Relaxed point defects in Ba3Tl2P4 (C2/c)

Each is one defect in a periodic cell, named by the atoms that it adds and removes. Nearby atoms may have rearranged, and its site needn't be the most stable one. Unless it was free, the lattice is the bulk crystal's, which may come from another functional.

One interstitial Ba atom (Ba19P24Tl12, charge +1, atomic moments summing to 0.5 μB), loosely relaxed in r2SCAN:
55
Lattice="0 11.0334 0 -7.1136 5.5167 7.2207 14.0207 0 7.2007" pbc="T T T"
Ba 0.016 1.222 1.796
Ba -0.008 8.215 1.804
Tl 4.175 4.21 3.002
Tl -2.934 9.714 3.095
P 2.121 9.923 3.095
P 1.583 3.682 3.361
P 5.394 1.895 3.801
Ba -1.707 4.203 3.805
Ba 5.274 9.618 3.849
P -2.146 12.054 4.03
P 4.965 6.484 4.203
Ba 1.918 6.753 4.167
Tl 2.791 12.383 4.236
Tl -4.231 6.885 4.325
P -1.644 7.517 4.282
Ba 7.035 4.352 5.419
Ba -0.032 10.092 5.53
Tl -2.854 12.416 6.497
Tl 11.273 1.362 6.579
P 9.131 6.478 6.616
Ba 12.179 6.753 6.592
P -5.458 13.012 6.576
P -4.929 6.514 6.8
Tl 4.272 6.835 6.753
P 2.195 12.003 6.792
Ba 8.77 9.611 6.922
P 8.661 1.897 7.01
Ba -5.377 9.708 7.019
Ba 1.677 4.047 7.166
P 1.638 7.386 7.221
Ba 5.319 12.423 7.341
P 5.44 9.126 7.447
P -1.631 14.652 7.405
P 12.491 3.705 7.467
Ba -1.797 6.985 7.584
P 4.843 4.498 7.693
P 11.891 9.927 7.729
P -2.301 10.118 7.705
Tl 9.897 4.203 7.817
Tl -4.17 15.214 7.758
Tl 2.839 9.708 7.871
Ba 7.084 6.55 8.986
Ba -0.146 12.07 9.024
Tl 4.1 4.192 10.16
P 9.222 4.592 10.326
P 2.057 10.005 10.325
Ba 8.732 12.492 10.433
P 8.554 9.127 10.633
P 1.5 14.637 10.575
Ba 1.633 6.902 10.66
Ba 5.252 9.557 10.847
P 5.291 12.887 10.768
P 4.755 6.484 11.242
Tl 2.666 12.335 11.265
Ba 6.97 4.576 12.516

One interstitial Tl atom (Ba18P24Tl13, charge +3), relaxed in r2SCAN:
55
Lattice="0 11.0334 0 -7.1136 5.5167 7.2207 14.0207 0 7.2007" pbc="T T T"
Ba -0.007 1.392 1.784
Tl -0.038 8.804 1.805
Tl 4.167 4.16 2.964
P 2.043 10.033 2.978
Tl -3.028 9.851 3.114
P 1.589 3.602 3.496
P 5.336 1.828 3.756
Ba 1.849 6.748 3.753
P -1.552 7.595 3.759
Ba 5.268 9.559 3.918
Ba -1.77 4.24 4.077
P 4.928 6.423 4.125
P -2.273 12.134 4.125
Tl 2.784 12.392 4.3
Ba 7 4.289 5.412
Ba -0.036 10.012 5.451
Tl 11.192 1.367 6.492
Tl 4.188 6.775 6.622
P 9.087 6.412 6.683
P -4.816 6.612 6.695
Tl -2.813 12.462 6.665
Ba -5.389 9.744 6.775
P 2.161 11.933 6.767
Ba 8.716 9.554 6.891
Ba 12.157 6.749 7.028
P 1.571 7.376 7.006
P 8.653 1.83 7.073
Ba 1.69 4.033 7.051
P -5.598 13.121 7.089
P 12.402 3.603 7.286
P 5.39 9.049 7.411
Ba 5.252 12.367 7.51
P -1.619 14.688 7.487
Ba -1.729 7.024 7.63
P 4.799 4.462 7.699
P -2.336 10.115 7.654
Tl -4.134 15.35 7.714
Tl 2.809 9.615 7.845
P 11.901 10.04 7.806
Tl 9.835 4.152 7.861
Ba 6.958 6.525 8.97
Ba -0.062 12.044 9.052
Tl 4.067 15.136 10.183
P 2.053 9.966 10.323
P 9.204 4.584 10.379
Ba 8.601 12.541 10.401
Ba 1.635 6.844 10.477
P 8.487 9.174 10.567
P 1.489 14.567 10.621
Ba 5.181 9.553 10.956
P 5.3 12.891 11.002
P 4.727 6.422 11.255
Tl 9.736 6.944 11.347
Tl 2.693 12.281 11.394
Ba 6.911 15.555 12.598

One interstitial Tl atom (Ba18P24Tl13, charge +1), relaxed in r2SCAN:
55
Lattice="0 11.0334 0 -7.1136 5.5167 7.2207 14.0207 0 7.2007" pbc="T T T"
Ba -0.004 1.337 1.766
Tl -0.013 8.845 1.796
Tl 4.204 4.191 2.872
P 2.228 10.082 3.112
P 1.627 3.606 3.434
P 5.448 1.91 3.643
Ba 1.833 6.782 3.618
P -1.717 7.459 3.771
Ba -1.819 4.172 3.9
Ba 5.304 9.626 3.932
P -2.234 12.015 3.964
P 4.932 6.47 4.062
Tl 2.906 12.408 4.233
Ba 6.986 4.311 5.381
Ba -0.059 10.01 5.352
Tl 11.103 1.37 6.503
Tl -2.886 12.402 6.464
Tl 4.188 6.817 6.558
P 9.08 6.449 6.676
P 2.173 11.973 6.708
P -4.907 6.509 6.79
Ba 8.682 9.618 6.819
Ba -5.369 9.687 6.849
Ba 1.681 4.044 6.929
P 1.569 7.391 6.932
P -5.477 12.985 6.972
P 8.551 1.893 7.089
Ba 12.157 6.79 7.147
P 12.359 3.604 7.319
P -1.611 14.637 7.306
Ba -1.784 6.956 7.442
P 5.378 9.095 7.375
P -2.272 10.092 7.587
P 11.777 10.077 7.634
Ba 5.236 12.413 7.619
P 4.778 4.505 7.665
Tl 2.787 9.656 7.787
Tl -4.12 15.24 7.807
Tl 9.777 4.169 7.872
Ba 6.958 6.579 8.98
Ba -0.089 12.094 8.957
Tl 10.964 9.709 10.149
Tl 4.062 4.148 10.171
Ba 1.63 6.886 10.325
P 2.053 10.007 10.286
P 9.101 4.554 10.365
Ba 8.634 12.462 10.494
P 8.451 9.119 10.642
P 1.484 14.604 10.585
P 5.284 12.916 11.021
Ba 5.165 9.568 11.05
P 4.705 6.466 11.241
Tl 2.673 12.32 11.389
Tl 9.745 6.868 11.486
Ba 6.912 15.536 12.611

One interstitial Tl atom (Ba18P24Tl13, charge +2, atomic moments summing to 0.5 μB), relaxed in r2SCAN:
55
Lattice="0 11.0334 0 -7.1136 5.5167 7.2207 14.0207 0 7.2007" pbc="T T T"
Ba -0.009 1.336 1.758
Tl -0.032 8.805 1.784
Tl 4.189 4.177 2.892
P 2.13 10.047 3.028
P 1.608 3.599 3.429
P 5.384 1.866 3.666
Ba 1.844 6.762 3.679
P -1.645 7.525 3.794
Ba -1.801 4.199 3.934
Ba 5.279 9.598 3.909
P -2.247 12.076 4.018
P 4.931 6.448 4.077
Tl 2.842 12.396 4.243
Ba 6.988 4.289 5.378
Ba -0.05 10.028 5.383
Tl 11.142 1.362 6.494
Tl -2.867 12.429 6.535
Tl 4.191 6.803 6.574
P 9.072 6.43 6.661
P -4.879 6.557 6.733
P 2.173 11.958 6.72
Ba 8.694 9.589 6.828
Ba -5.377 9.713 6.831
Ba 1.684 4.039 6.962
P 1.573 7.391 6.95
P -5.529 13.048 6.98
P 8.598 1.859 7.077
Ba 12.147 6.769 7.05
P 12.371 3.6 7.304
P 5.388 9.078 7.374
P -1.62 14.659 7.364
Ba -1.763 6.985 7.486
P -2.3 10.103 7.6
Ba 5.245 12.395 7.569
P 4.787 4.49 7.668
P 11.833 10.049 7.71
Tl -4.131 15.294 7.74
Tl 2.802 9.642 7.8
Tl 9.794 4.16 7.854
Ba 6.959 6.564 8.971
Ba -0.087 12.079 8.976
Tl 4.057 4.129 10.16
Tl 10.975 9.78 10.227
P 2.048 9.993 10.285
P 9.141 4.571 10.356
Ba 1.623 6.87 10.367
Ba 8.621 12.497 10.453
P 8.466 9.147 10.605
P 1.477 14.589 10.589
Ba 5.166 9.556 10.997
P 5.284 12.905 10.996
P 4.705 6.443 11.238
Tl 9.744 6.905 11.412
Tl 2.673 12.305 11.373
Ba 6.908 15.55 12.59

P in place of one Ba atom (Ba17P25Tl12, charge +1), relaxed in r2SCAN:
54
Lattice="0 11.0334 0 -7.1136 5.5167 7.2207 14.0207 0 7.2007" pbc="T T T"
Ba -0.166 1.123 1.788
Tl -2.893 9.72 2.955
Tl 4.327 4.242 3.085
P 2.037 10.103 3.159
Ba 1.782 6.962 3.31
P 5.527 1.902 3.728
P -1.628 7.487 3.895
Ba 5.276 9.618 3.914
Tl 2.992 1.277 4.031
P 5.005 6.528 4.079
P -2.315 12.045 4.148
Tl -4.209 6.866 4.297
P 1.869 3.729 4.382
Ba -1.719 4.097 4.395
Ba 7.107 4.397 5.416
Ba -0.148 10.074 5.49
Tl 11.134 1.316 6.393
Tl 3.991 6.873 6.451
Ba -5.41 9.659 6.519
P 2.187 3.474 6.595
P 2.251 12.232 6.56
Tl -3.041 12.411 6.716
P 9.24 6.419 6.824
P -4.992 6.548 6.798
P 1.54 7.693 6.869
Ba 8.743 9.6 6.912
P 8.627 1.922 7.098
P -5.642 12.937 7.078
P 12.477 3.56 7.252
P 4.188 4.303 7.301
P 5.361 9.072 7.41
Ba 5.362 12.374 7.445
Ba -1.824 6.946 7.529
P 11.844 10.071 7.649
P -1.891 14.676 7.591
Ba 12.287 6.888 7.759
P -2.43 10.078 7.756
Tl 2.844 9.758 7.909
Tl -4.434 15.24 7.876
Tl 9.952 4.114 7.953
Ba 0.094 12.463 8.882
Ba 7.011 6.581 8.993
Tl 3.915 4.052 9.996
Ba 1.639 6.807 10.084
P 2.003 10.089 10.323
P 9.226 4.546 10.438
Ba 8.672 12.479 10.445
P 8.535 9.082 10.489
P 5.308 12.932 10.82
P 1.468 14.596 10.879
P 4.688 6.408 11.089
Ba 5.126 9.605 11.073
Tl 2.781 12.344 11.561
Ba 6.835 15.409 12.568

P in place of one Ba atom (Ba17P25Tl12, charge +3), loosely relaxed in r2SCAN:
54
Lattice="0 11.0334 0 -7.1136 5.5167 7.2207 14.0207 0 7.2007" pbc="T T T"
P 0.694 0.71 1.438
P 1.845 10.39 2.736
Tl 4.196 4.291 2.867
P -2.075 11.608 3.059
Ba 1.655 6.974 3.386
P 5.437 1.998 3.519
P 1.68 3.793 3.514
Ba -1.683 3.787 3.627
P 4.874 6.621 3.906
Ba 5.228 9.769 3.934
P -1.786 7.195 3.974
Tl -3.115 9.459 4.015
Tl 2.88 1.514 4.154
Ba 0.073 10.174 5.334
Ba 6.983 4.44 5.367
Tl 4.181 6.907 6.439
Ba 8.613 9.73 6.501
P 2.279 12.046 6.662
Tl -3.078 12.181 6.748
Tl 11.346 1.435 6.788
P 9.094 6.622 6.778
P 1.597 7.568 6.819
Ba 1.747 4.135 6.88
P -4.956 6.247 6.957
P -5.581 12.803 7.01
P -1.655 14.379 7.048
P 8.684 1.878 7.153
Ba -1.726 6.8 7.319
P 5.446 9.169 7.26
Ba -5.65 9.328 7.371
P -2.335 9.894 7.417
P 12.285 3.851 7.496
P 4.797 4.635 7.661
Ba 12.132 7.043 7.712
Tl -4.131 14.94 7.707
Tl 2.893 9.74 7.815
Ba 5.272 12.515 7.77
Tl 9.706 4.254 7.87
P 12.672 10.696 8.432
Ba -0.021 12.101 8.916
Ba 6.86 6.722 9.051
Tl 4.055 4.244 10.181
Ba 1.688 7.012 10.254
P 2.106 10.119 10.31
P 8.945 4.374 10.384
Ba 8.608 12.257 10.513
P 1.409 14.685 10.481
P 8.396 8.972 11.057
P 5.252 13.048 11.125
P 4.685 6.491 11.421
Tl 9.605 6.593 11.423
Ba 5.094 9.675 11.453
Tl 2.668 12.436 11.454
Ba 6.826 15.47 12.739

P in place of one Ba atom (Ba17P25Tl12, charge -1), loosely relaxed in r2SCAN:
54
Lattice="0 11.0334 0 -7.1136 5.5167 7.2207 14.0207 0 7.2007" pbc="T T T"
Ba -0.1 1.118 1.703
Tl 4.234 4.298 2.818
P 1.608 3.647 2.945
P 2.146 10.095 3.124
Ba 1.733 6.907 3.429
P 5.499 1.948 3.515
Tl 2.894 1.492 3.819
P -1.634 7.489 3.808
P -2.271 12.063 4.022
Ba -1.627 4.106 4.11
P 4.934 6.487 4.078
Ba 5.242 9.7 4.06
Tl -4.21 6.867 4.272
Ba 6.988 4.263 5.342
Ba -0.034 10.135 5.368
P 2.283 12.4 6.394
Tl 11.022 1.33 6.516
Tl 4.017 6.79 6.52
Tl -2.933 12.447 6.581
P 9.091 6.38 6.844
P -4.922 6.524 6.759
P 1.53 7.608 6.803
Ba -5.306 9.665 6.896
Ba 8.642 9.607 7.071
P -5.547 12.955 7.058
P 8.483 1.896 7.217
P 12.354 3.573 7.32
P 2.394 3.283 7.37
Ba -1.75 6.953 7.385
P -1.762 14.706 7.422
P 5.376 9.057 7.464
Ba 12.261 6.889 7.571
P 11.774 10.05 7.625
P -2.136 10.179 7.601
P 4.345 4.317 7.685
Tl 2.77 9.817 7.704
Ba 5.224 12.345 7.822
Tl -4.28 15.232 7.872
Tl 9.825 4.12 7.975
Ba 0.128 12.503 8.893
Ba 6.881 6.491 9.015
Ba 1.677 6.767 9.98
Tl 11.098 9.718 10.136
P 2.043 10.079 10.255
Tl 3.989 15.109 10.37
P 9.188 4.528 10.46
P 8.509 9.075 10.571
Ba 8.658 12.448 10.63
P 1.471 14.626 11.062
Ba 5.141 9.569 11.189
P 5.297 12.884 11.161
P 4.686 6.468 11.263
Tl 2.682 12.281 11.61
Ba 6.927 15.473 12.67

P in place of one Ba atom (Ba17P25Tl12, charge -3), loosely relaxed in r2SCAN:
54
Lattice="0 11.0334 0 -7.1136 5.5167 7.2207 14.0207 0 7.2007" pbc="T T T"
P -0.547 1.99 1.88
P 0.951 3.274 2.99
Tl 3.964 4.258 3.105
Ba 1.743 6.905 3.147
P 2.282 9.937 3.13
P -1.903 12.148 3.405
P -1.597 7.443 3.565
Tl 2.681 1.317 3.929
P 5.409 1.873 3.973
Ba 5.319 9.671 3.985
P 5.074 6.624 4.154
Ba -1.941 4.14 4.301
Tl -4.093 6.971 4.374
Ba -0.151 9.998 5.196
Ba 7.016 4.4 5.431
Tl -2.923 12.376 6.319
Tl 4.173 6.911 6.547
Tl 11.013 1.24 6.589
Ba 1.682 4.088 6.646
P 2.086 12.017 6.597
P 9.227 6.356 6.833
P -4.56 6.501 6.895
Ba 8.489 9.515 6.876
P 1.556 7.422 6.965
Ba -5.28 9.497 6.999
P -5.689 13.002 7.126
P 8.511 1.883 7.165
P 11.489 9.83 7.322
Ba 5.167 12.496 7.44
Ba 12.344 6.864 7.461
P -1.435 14.77 7.523
P 5.317 9.191 7.554
P 12.43 3.303 7.656
P 4.743 4.595 7.726
P -2.189 10.136 7.723
Tl 2.674 9.737 7.774
Ba -1.632 7.071 7.897
Tl -4.065 15.094 7.889
Tl 9.789 4.079 8.146
Ba -0.083 12.173 8.971
Ba 7.001 6.538 9.105
Tl 11.192 9.734 9.858
Tl 4.173 4.181 10.295
P 2.072 10.04 10.335
Ba 1.714 6.872 10.395
P 9.015 4.596 10.599
P 8.59 9.159 10.671
Ba 8.707 12.491 10.743
P 1.592 14.629 10.728
Ba 5.253 9.663 10.851
P 5.352 12.919 11.037
P 4.779 6.57 11.338
Tl 2.774 12.336 11.519
Ba 7.046 15.821 13.109

P in place of one Ba atom (Ba17P25Tl12, charge -5), relaxed in r2SCAN:
54
Lattice="0 11.0334 0 -7.1136 5.5167 7.2207 14.0207 0 7.2007" pbc="T T T"
Ba -0.193 1.152 1.728
P 1.716 3.595 2.726
Tl 4.276 4.217 2.929
Tl -2.718 9.612 3.073
P 1.996 10.038 3.192
P 5.443 1.889 3.781
Ba 1.755 6.642 3.905
Ba 5.139 9.617 3.969
Tl 2.698 1.457 4.099
P 4.946 6.481 4.166
P -2.235 12.244 4.168
Tl -4.028 6.62 4.272
P -1.402 6.77 4.298
Ba -0.641 3.699 4.99
Ba -0.191 9.848 5.349
Ba 7.071 4.434 5.445
Tl 11.148 1.294 6.245
P 1.934 13.169 6.53
P 2.111 4.265 6.62
P -5.055 6.381 6.683
Tl 4.07 7.129 6.703
Tl -3.024 12.423 6.665
Ba -5.323 9.575 6.761
P 9.358 6.438 6.859
Ba 8.737 9.629 6.904
P 8.541 1.898 7.004
P 1.466 7.613 7.046
P -5.695 12.865 6.953
P 12.439 3.568 7.078
Ba 5.025 12.422 7.31
P 4.138 4.56 7.366
P 5.552 9.173 7.449
Ba -1.885 6.844 7.558
P 11.793 10.12 7.574
Tl 2.653 10.031 7.651
P -2.165 10.127 7.666
Tl 9.962 4.035 7.893
P -1.955 14.607 7.889
Tl -4.545 15.136 7.918
Ba 12.344 6.82 8.164
Ba 7.129 6.742 9.023
Ba 0.069 12.344 8.972
Tl 3.877 4.083 9.958
Ba 1.585 6.89 10.165
P 9.03 4.477 10.276
P 2.043 10.047 10.391
Ba 8.75 12.41 10.419
P 8.569 9.046 10.618
P 5.307 12.915 10.679
P 4.684 6.453 10.931
P 1.444 14.598 10.905
Ba 5.189 9.629 10.982
Tl 2.812 12.321 11.573
Ba 6.766 15.337 12.482

P in place of one Ba atom (Ba17P25Tl12, charge -2, atomic moments summing to 0.5 μB), loosely relaxed in r2SCAN:
54
Lattice="0 11.0334 0 -7.1136 5.5167 7.2207 14.0207 0 7.2007" pbc="T T T"
Ba -0.064 1.099 1.699
Tl 4.26 4.307 2.738
P 1.624 3.644 2.929
P 2.184 10.097 3.106
P 5.516 1.952 3.435
Ba 1.766 6.908 3.439
Tl 2.924 1.506 3.839
P -1.635 7.469 3.784
Ba -1.658 4.114 3.951
P 4.942 6.516 3.973
P -2.274 12.058 3.977
Ba 5.252 9.727 4.213
Ba 6.93 4.247 5.325
Ba 0.01 10.17 5.333
P 2.327 12.371 6.426
Tl 4.148 6.817 6.546
Tl -2.924 12.454 6.524
Tl 11 1.352 6.564
P 1.56 7.655 6.723
P 9.04 6.377 6.842
P -4.904 6.529 6.754
Ba -5.309 9.665 6.895
P -5.531 12.966 7.044
Ba 8.624 9.629 7.108
P 8.45 1.91 7.263
Ba -1.707 6.945 7.314
P -1.73 14.712 7.289
P 2.385 3.27 7.42
P 12.342 3.585 7.39
Ba 12.238 6.89 7.503
P -2.148 10.165 7.51
P 5.435 9.23 7.572
P 11.768 10.055 7.623
Tl 2.795 9.814 7.703
P 4.265 4.322 7.829
Tl -4.214 15.236 7.868
Tl 9.781 4.138 7.966
Ba 5.201 12.412 7.988
Ba 0.095 12.518 8.872
Ba 6.792 6.488 8.99
Ba 1.736 6.671 9.824
Tl 11.104 9.704 10.134
P 2.003 10.031 10.244
P 9.136 4.529 10.446
Tl 3.975 15.049 10.515
P 8.511 9.064 10.571
Ba 8.643 12.433 10.671
P 1.406 14.597 11.112
Ba 5.123 9.534 11.18
P 4.664 6.459 11.322
P 5.309 12.799 11.321
Tl 9.802 6.856 11.46
Tl 2.634 12.226 11.603
Ba 6.949 15.486 12.686

P in place of one Tl atom (Ba18P25Tl11, charge +2), loosely relaxed in r2SCAN:
54
Lattice="0 11.0334 0 -7.1136 5.5167 7.2207 14.0207 0 7.2007" pbc="T T T"
Ba -0.068 1.112 1.832
Tl 3.957 4.168 2.978
P 2.269 10.401 3.432
Ba 1.685 7.14 3.452
P 1.67 3.146 3.829
P -1.645 7.418 3.832
P 4.944 1.786 3.954
P 4.757 6.456 4.002
Ba 5.416 9.53 3.973
Ba -1.828 4.074 4.103
P -2.36 12.001 4.132
P 2.818 12.341 4.34
Ba 7.007 4.443 5.328
Ba -0.269 9.947 5.454
P 2.179 12.035 6.415
Tl 11.234 1.345 6.515
Tl 4.159 6.842 6.544
Ba -5.392 9.686 6.589
P 9.195 6.445 6.656
Tl -3.048 12.459 6.654
P 8.6 1.918 6.815
P -4.934 6.544 6.804
Ba 8.779 9.576 6.791
P 1.536 7.443 6.964
Ba 1.678 4.17 7.121
P 12.464 3.597 7.373
P 5.413 9.11 7.361
P -5.529 13.063 7.367
Ba 5.245 12.444 7.498
P -1.705 14.672 7.501
P 4.815 4.537 7.629
Ba 12.273 6.915 7.614
Ba -1.851 6.958 7.619
Tl 2.831 9.692 7.681
P -2.392 10.071 7.744
P 11.827 10.078 7.673
Tl 9.867 4.168 7.787
Tl -4.246 15.332 8.032
Ba -0.086 12.12 8.935
Ba 7.016 6.561 8.955
Ba 8.699 12.454 10.137
Tl 4.196 4.148 10.161
Tl 11.106 9.672 10.154
P 2.076 10.087 10.174
P 9.173 4.516 10.327
Ba 1.833 6.91 10.503
P 8.543 9.083 10.531
P 1.57 14.617 10.552
P 5.399 12.917 10.963
Ba 5.209 9.614 11.053
P 4.854 6.457 11.265
Tl 2.813 12.339 11.389
Tl 9.788 6.83 11.471
Ba 7.005 15.399 12.649

P in place of one Tl atom (Ba18P25Tl11, charge +1, atomic moments summing to 0.4 μB), loosely relaxed in r2SCAN:
54
Lattice="0 11.0334 0 -7.1136 5.5167 7.2207 14.0207 0 7.2007" pbc="T T T"
Ba -0.056 1.146 1.853
Tl 3.936 4.107 3.016
Ba 1.679 7.05 3.436
P 2.252 10.37 3.437
P -1.652 7.435 3.813
P 1.555 3.209 3.859
P 5.005 1.713 3.997
P 4.779 6.457 4
Ba 5.387 9.53 3.997
Ba -1.756 4.078 4.14
P -2.392 12.015 4.099
P 2.82 12.341 4.328
Ba 6.99 4.412 5.307
Ba -0.268 9.955 5.44
P 2.187 12.023 6.413
Tl 11.241 1.343 6.499
Tl 4.168 6.847 6.525
Ba -5.374 9.703 6.596
Tl -3.032 12.47 6.648
P 9.196 6.444 6.655
P 8.608 1.912 6.821
P -4.924 6.551 6.809
Ba 8.774 9.575 6.784
P 1.532 7.441 6.971
Ba 1.671 4.166 7.081
P 12.464 3.599 7.33
P -5.532 13.07 7.349
P 5.418 9.107 7.391
Ba 5.241 12.432 7.466
P -1.7 14.699 7.505
P 4.815 4.535 7.618
Ba 12.287 6.91 7.626
Ba -1.853 6.993 7.715
Tl 2.819 9.692 7.674
P 11.833 10.08 7.662
Tl 9.875 4.165 7.784
P -2.38 10.108 7.752
Tl -4.25 15.33 8.057
Ba 7.023 6.553 8.944
Ba -0.09 12.137 8.94
Tl 4.191 4.145 10.146
Tl 11.098 9.68 10.143
Ba 8.683 12.46 10.136
P 2.079 10.086 10.18
P 9.193 4.516 10.331
Ba 1.805 6.909 10.489
P 8.535 9.085 10.524
P 1.57 14.623 10.563
Ba 5.216 9.619 11.029
P 5.401 12.923 10.964
P 4.852 6.456 11.247
Tl 2.81 12.34 11.387
Tl 9.796 6.834 11.478
Ba 7.017 15.406 12.658

Ba in place of one P atom (Ba19P23Tl12, charge +1), loosely relaxed in r2SCAN:
54
Lattice="0 11.0334 0 -7.1136 5.5167 7.2207 14.0207 0 7.2007" pbc="T T T"
Ba 0.07 0.979 1.822
Tl 4.123 4.052 3.076
Ba 1.746 6.831 3.109
P -1.727 7.289 3.403
P 2.21 10.049 3.402
P 1.497 3.581 3.605
Ba -1.811 4.152 3.7
P 5.711 1.936 3.817
Ba 5.314 9.564 4.113
P -2.187 11.852 4.089
P 4.728 6.429 4.2
Tl -4.203 6.796 4.295
Tl 3.274 12.405 4.749
Ba -0.34 9.226 5.313
Ba 7.076 4.454 5.45
Ba 0.262 12.649 5.702
Tl 11.224 1.405 6.555
Tl -3.066 12.301 6.572
P 9.22 6.553 6.731
Tl 4.072 7.048 6.714
Ba 8.755 9.667 6.674
P -4.777 6.417 6.843
Ba -5.4 9.52 6.836
P -5.531 12.929 7.028
P 8.635 1.945 7.056
Ba 1.788 4.391 7.147
Ba 12.325 6.922 7.239
P 1.464 7.379 7.186
P 12.452 3.604 7.444
P 5.295 9.286 7.429
P -1.643 14.511 7.36
Tl 2.44 10.093 7.559
P 11.828 10.088 7.579
Ba 5.409 12.536 7.64
P 4.819 4.627 7.694
P -2.288 10.026 7.729
Tl 9.87 4.235 7.842
Ba -1.803 6.796 7.951
Tl -4.276 15.121 8.054
Ba 7.025 6.698 8.972
Ba -0.254 12.043 9.287
Tl 11.04 9.602 9.969
Tl 4.185 4.229 10.207
P 9.071 4.529 10.314
P 2.115 10.15 10.305
Ba 1.766 7.049 10.527
Ba 8.735 12.416 10.46
P 1.556 14.655 10.521
P 8.567 9.091 10.701
Ba 5.182 9.667 10.93
P 5.409 12.98 11.019
P 4.867 6.532 11.305
Tl 2.785 12.39 11.409
Ba 7.007 15.501 12.612

Ba in place of one P atom (Ba19P23Tl12, charge +3), loosely relaxed in r2SCAN:
54
Lattice="0 11.0334 0 -7.1136 5.5167 7.2207 14.0207 0 7.2007" pbc="T T T"
Ba -0.284 11.972 1.787
Tl 3.056 1.452 2.177
Tl 4.189 4.378 2.972
P 1.612 3.588 3.262
P 2.233 10.218 3.303
P 5.396 1.928 3.366
Ba 1.718 6.973 3.354
Ba -1.752 4.048 3.836
P -1.639 7.432 3.79
Ba 5.354 9.659 4.041
P -2.231 11.965 4.137
P 4.877 6.545 4.182
Ba -0.175 9.872 5.375
Ba 3.062 12.853 5.391
Ba 7.023 4.396 5.48
Tl 11.027 1.298 6.592
Tl -2.936 12.254 6.621
Tl 4.091 6.893 6.669
P -4.815 6.358 6.931
P 9.123 6.445 6.872
Ba 8.613 9.56 6.871
Ba -5.433 9.565 7.009
Ba -1.603 6.84 7.054
P 1.573 7.481 7.078
P -5.518 12.869 7.104
P 8.495 1.907 7.158
P -1.653 14.518 7.409
P 12.343 3.508 7.486
Ba 1.44 4.409 7.534
P 5.29 9.151 7.472
P 4.55 4.251 7.593
Ba 12.242 6.891 7.559
Tl 2.623 10.086 7.643
P -2.259 9.985 7.706
P 11.677 9.994 7.657
Tl 9.794 4.141 7.968
Tl -4.202 14.972 8.004
Ba 5.517 12.324 8.257
Ba 6.873 6.555 9.062
Ba -0.117 12.044 9.098
Tl 11.006 9.694 10.145
Tl 4.072 15.147 10.26
P 2.144 10.124 10.368
P 9.098 4.539 10.486
Ba 1.666 7.08 10.481
P 8.492 9.077 10.745
P 1.48 14.63 10.701
Ba 8.716 12.432 10.792
P 4.72 6.424 11.339
Ba 5.138 9.545 11.321
P 5.346 12.956 11.339
Tl 9.806 6.872 11.436
Tl 2.708 12.341 11.601
Ba 6.891 15.467 12.749

Ba in place of one P atom (Ba19P23Tl12, charge +5), loosely relaxed in r2SCAN:
54
Lattice="0 11.0334 0 -7.1136 5.5167 7.2207 14.0207 0 7.2007" pbc="T T T"
Ba -0.311 11.973 1.846
Tl 3.004 1.461 2.226
Tl 4.148 4.328 2.997
P 5.418 1.917 3.327
Ba 1.68 6.979 3.268
P 2.202 10.197 3.322
P 1.635 3.535 3.471
Ba 5.372 9.646 3.722
P -1.687 7.465 3.808
Ba -1.804 4.069 3.859
P 4.86 6.545 4.063
P -2.249 11.979 4.185
Ba 6.982 4.418 5.436
Ba -0.247 9.835 5.358
Ba 3.221 12.578 5.45
Tl 4.103 6.758 6.488
Tl 11.072 1.318 6.606
Tl -2.963 12.264 6.664
P 9.114 6.448 6.792
Ba 8.645 9.588 6.84
P 8.531 1.949 7.03
P -4.846 6.393 6.972
Ba -5.442 9.564 7.035
Ba -1.636 6.839 7.093
P 1.619 7.463 7.079
P 5.3 9.229 7.144
P -5.548 12.877 7.104
Ba 1.45 4.408 7.364
P -1.681 14.54 7.452
P 12.343 3.528 7.572
P 4.612 4.256 7.572
Ba 12.226 6.937 7.607
P -2.293 9.978 7.724
P 11.653 10.023 7.672
Tl 9.777 4.165 7.957
Tl -4.253 14.999 7.972
Tl 2.999 9.437 8.131
Ba 5.7 12.388 8.304
Ba 6.864 6.631 9.031
Ba -0.185 12.042 9.055
Tl 4.103 4.19 10.217
Tl 10.953 9.741 10.164
P 2.109 10.2 10.325
P 9.027 4.588 10.442
P 1.519 14.627 10.587
Ba 1.601 6.963 10.709
P 8.436 9.114 10.747
Ba 8.708 12.476 10.885
P 4.714 6.511 11.296
P 5.356 13.014 11.334
Tl 9.76 6.899 11.442
Ba 5.152 9.611 11.553
Tl 2.769 12.454 11.575
Ba 6.862 15.541 12.746

Ba in place of one P atom (Ba19P23Tl12, charge -1), loosely relaxed in r2SCAN:
54
Lattice="0 11.0334 0 -7.1136 5.5167 7.2207 14.0207 0 7.2007" pbc="T T T"
Ba 0.159 0.949 1.835
Tl 4.13 4.091 2.953
Ba 1.772 6.942 3.02
P -1.725 7.259 3.358
P 1.55 3.647 3.577
P 5.743 1.955 3.682
Ba -1.753 4.114 3.734
P 2.026 10.295 3.831
P -2.213 11.83 4.03
P 4.746 6.472 4.158
Ba 5.156 9.65 4.155
Tl -4.192 6.788 4.297
Tl 3.416 12.631 4.907
Ba 7.045 4.431 5.428
Ba -0.376 9.136 5.351
Ba 0.384 12.42 5.602
Tl -3.03 12.424 6.533
Tl 11.211 1.366 6.58
Tl 4.089 7.025 6.685
P -4.748 6.408 6.819
P 9.211 6.529 6.768
Ba -5.36 9.497 6.76
Ba 8.716 9.645 6.758
P -5.593 12.735 6.876
Ba 1.785 4.353 7.041
P 8.616 1.924 7.072
P -1.329 14.495 7.089
P 1.501 7.357 7.205
Ba 12.351 6.892 7.253
P 12.447 3.576 7.406
P 5.315 9.27 7.444
Tl 2.478 10.088 7.551
P 11.831 10.056 7.556
P 4.838 4.602 7.701
P -2.248 10.095 7.691
Ba 5.424 12.523 7.809
Tl 9.872 4.204 7.863
Ba -1.783 6.72 7.853
Tl -4.092 15.051 8.238
Ba 7.016 6.654 8.995
Ba -0.21 12.121 9.251
Tl 11.053 9.606 9.96
Tl 4.165 4.227 10.227
P 9.085 4.503 10.328
P 2.114 10.147 10.352
Ba 1.774 7.03 10.494
P 8.543 9.082 10.603
Ba 8.72 12.394 10.603
P 1.542 14.669 10.579
Ba 5.168 9.645 11.027
P 5.381 12.982 11.074
P 4.883 6.509 11.325
Tl 2.751 12.391 11.459
Ba 7.077 15.472 12.677
